Relaxed surfaces of VWO5 (P-1)

Miller indices refer to the conventional cell with roughly a = 6.4 Å, b = 7.5 Å, c = 3.9 Å, alpha = 90.0°, beta = 90.6°, gamma = 73.1°. A slab's termination, or an adsorbate's site, needn't be the most stable one. Unless it was free, the lattice is the bulk crystal's, which may come from another functional.

A (010) slab (20 O, 4 V and 4 W atoms, net moment 4 μB), relaxed in r2SCAN+U:
28
Lattice="3.8389 6.4478 0 -3.9698 6.4478 0 0 0 20.4777" pbc="T T F"
O -0.117 5.349 7.413
O -0.165 11.798 7.41
O -2.037 3.422 7.739
O 1.868 3.436 7.744
V 0.26 3.52 7.985
V 0.196 9.964 7.983
O -0.063 1.644 8.387
O -0.144 8.095 8.39
W -0.326 6.384 8.895
W 3.579 6.384 8.89
O -2.101 6.363 8.981
O 1.802 6.363 8.957
O 0.012 4.361 9.647
O -0.055 10.805 9.645
O -0.069 6.459 10.85
O 3.821 6.456 10.851
O -1.87 4.454 11.52
O 2.036 4.452 11.53
W 0.26 4.43 11.604
W 0.194 10.878 11.601
O 0.068 2.721 12.107
O 0.006 9.169 12.102
V -0.261 0.846 12.515
V -0.326 7.295 12.512
O -1.931 7.391 12.76
O 1.971 7.379 12.759
O 0.037 5.463 13.085
O -0.018 11.912 13.085

A (010) slab (20 O, 4 V and 4 W atoms, net moment 4 μB), relaxed in r2SCAN+U with the first 12 atoms held:
28
Lattice="3.8389 6.4478 0 -3.9698 6.4478 0 0 0 20.4777" pbc="T T F"
O -0.124 5.409 6.16
O -0.189 11.856 6.16
O -2.086 3.431 6.308
O 1.817 3.431 6.307
V 0.239 3.559 6.69
V 0.175 10.007 6.69
O -0.085 1.688 7.179
O -0.151 8.136 7.178
W -0.338 6.423 7.652
W 3.566 6.422 7.652
O -2.104 6.373 7.774
O 1.8 6.374 7.774
O -0.021 4.351 8.368
O -0.024 10.82 8.353
O 3.796 6.43 9.597
O -0.069 6.465 9.629
O 2.019 4.361 10.153
W 0.257 4.325 10.319
O -1.868 4.475 10.255
W 0.201 10.854 10.296
O 0.044 9.097 10.611
O 0.051 2.616 10.85
V -0.471 0.787 11.296
V 0.087 7.257 11.344
O 0.148 5.355 11.792
O -0.084 11.88 11.796
O 1.708 7.501 11.99
O -1.126 7.551 12.311

A (010) slab with O2H added as an adsorbate (1 H, 22 O, 4 V and 4 W atoms, net moment 3 μB), relaxed in r2SCAN+U with the first 12 atoms held:
31
Lattice="3.8389 6.4478 0 -3.9698 6.4478 0 0 0 20.4777" pbc="T T F"
O -0.124 5.409 6.16
O -0.189 11.856 6.16
O -2.086 3.431 6.308
O 1.817 3.431 6.307
V 0.239 3.559 6.69
V 0.175 10.007 6.69
O -0.085 1.688 7.179
O -0.151 8.136 7.178
W -0.338 6.423 7.652
W 3.566 6.422 7.652
O -2.104 6.373 7.774
O 1.8 6.374 7.774
O 0.014 4.368 8.364
O -0.072 10.797 8.358
O -0.076 6.456 9.626
O -0.14 12.85 9.591
O -1.895 4.387 10.225
W 0.235 4.431 10.31
O 2.012 4.447 10.265
W 0.169 10.813 10.315
O -0.047 9.074 10.746
O 0.055 2.709 10.787
V -0.191 0.82 11.225
V -0.416 7.289 11.388
O -2.037 7.365 11.389
O 2.049 7.332 11.53
O -0.027 5.453 11.808
O -0.009 11.841 11.796
O -0.167 7.654 13.12
H 1.595 7.118 13.254
O 0.893 7.304 13.917

A (010) slab with O2H added as an adsorbate (1 H, 22 O, 4 V and 4 W atoms, net moment 3 μB), relaxed in r2SCAN+U with the first 12 atoms held:
31
Lattice="3.8389 6.4478 0 -3.9698 6.4478 0 0 0 20.4777" pbc="T T F"
O -0.124 5.409 6.16
O -0.189 11.856 6.16
O -2.086 3.431 6.308
O 1.817 3.431 6.307
V 0.239 3.559 6.69
V 0.175 10.007 6.69
O -0.085 1.688 7.179
O -0.151 8.136 7.178
W -0.338 6.423 7.652
W 3.566 6.422 7.652
O -2.104 6.373 7.774
O 1.8 6.374 7.774
O 0 4.356 8.373
O -0.074 10.801 8.358
O -0.094 6.451 9.622
O -0.121 12.855 9.586
O -1.906 4.39 10.253
W 0.219 4.429 10.315
O 1.992 4.45 10.255
W 0.155 10.819 10.311
O -0.073 9.074 10.693
O 0.051 2.712 10.828
V -0.285 0.819 11.217
O 1.948 7.318 11.343
O -1.996 7.319 11.442
V -0.38 7.279 11.394
O -0.027 5.464 11.821
O -0.064 11.845 11.797
O -0.153 7.883 13.089
O 1.09 8.165 13.664
H 0.802 8.704 14.418

A (010) slab with O2H added as an adsorbate (1 H, 22 O, 4 V and 4 W atoms, net moment 3 μB), relaxed in r2SCAN+U with the first 12 atoms held:
31
Lattice="3.8389 6.4478 0 -3.9698 6.4478 0 0 0 20.4777" pbc="T T F"
O -0.124 5.409 6.16
O -0.189 11.856 6.16
O -2.086 3.431 6.308
O 1.817 3.431 6.307
V 0.239 3.559 6.69
V 0.175 10.007 6.69
O -0.085 1.688 7.179
O -0.151 8.136 7.178
W -0.338 6.423 7.652
W 3.566 6.422 7.652
O -2.104 6.373 7.774
O 1.8 6.374 7.774
O -0.069 10.804 8.347
O 0.009 4.365 8.36
O -0.123 12.84 9.587
O -0.093 6.436 9.651
O -1.893 4.367 10.224
O 2.015 4.421 10.244
W 0.236 4.409 10.307
W 0.17 10.799 10.292
O -0.038 9.034 10.63
O 0.07 2.685 10.815
V -0.247 0.802 11.221
O -1.987 7.326 11.444
V -0.363 7.303 11.426
O 1.995 7.328 11.419
O -0.018 5.403 11.804
O -0.031 11.809 11.787
O -0.024 7.214 13.238
O -0.339 8.6 13.194
H -1.257 8.638 13.522

A (010) slab with O2H added as an adsorbate (1 H, 22 O, 4 V and 4 W atoms, net moment 3 μB), relaxed in r2SCAN+U with the first 12 atoms held:
31
Lattice="3.8389 6.4478 0 -3.9698 6.4478 0 0 0 20.4777" pbc="T T F"
O -0.124 5.409 6.16
O -0.189 11.856 6.16
O -2.086 3.431 6.308
O 1.817 3.431 6.307
V 0.239 3.559 6.69
V 0.175 10.007 6.69
O -0.085 1.688 7.179
O -0.151 8.136 7.178
W -0.338 6.423 7.652
W 3.566 6.422 7.652
O -2.104 6.373 7.774
O 1.8 6.374 7.774
O 0.031 4.385 8.357
O -0.088 10.784 8.355
O -0.087 6.468 9.647
O -0.144 12.844 9.592
O -1.888 4.375 10.149
O 2.024 4.455 10.242
W 0.256 4.418 10.299
W 0.191 10.765 10.311
O 0.067 2.696 10.709
O -0.013 9.026 10.759
V -0.092 0.789 11.236
V -0.44 7.259 11.415
O -2.061 7.392 11.511
O -0.029 5.436 11.808
O 2.247 7.378 11.835
O 0.04 11.774 11.788
O -0.156 7.596 13.146
H 1.626 7.166 13.318
O 0.871 7.237 13.964

A (010) slab (20 O, 4 V and 4 W atoms, net moment 4 μB), relaxed in r2SCAN+U with the first 12 atoms held:
28
Lattice="3.8389 6.4478 0 -3.9698 6.4478 0 0 0 20.4777" pbc="T T F"
O -0.124 5.409 6.16
O -0.189 11.856 6.16
O -2.086 3.431 6.308
O 1.817 3.431 6.307
V 0.239 3.559 6.69
V 0.175 10.007 6.69
O -0.085 1.688 7.179
O -0.151 8.136 7.178
W -0.338 6.423 7.652
W 3.566 6.422 7.652
O -2.104 6.373 7.774
O 1.8 6.374 7.774
O 0.017 4.366 8.363
O -0.05 10.813 8.363
O 3.821 6.449 9.615
O -0.082 6.451 9.615
O -1.866 4.442 10.202
O 2.038 4.441 10.205
W 0.272 4.392 10.327
W 0.207 10.84 10.326
O 0.084 2.679 10.8
O 0.02 9.127 10.8
V -0.24 0.807 11.288
V -0.305 7.255 11.288
O -1.883 7.384 11.669
O 2.021 7.383 11.669
O 0.056 5.405 11.819
O -0.006 11.854 11.819
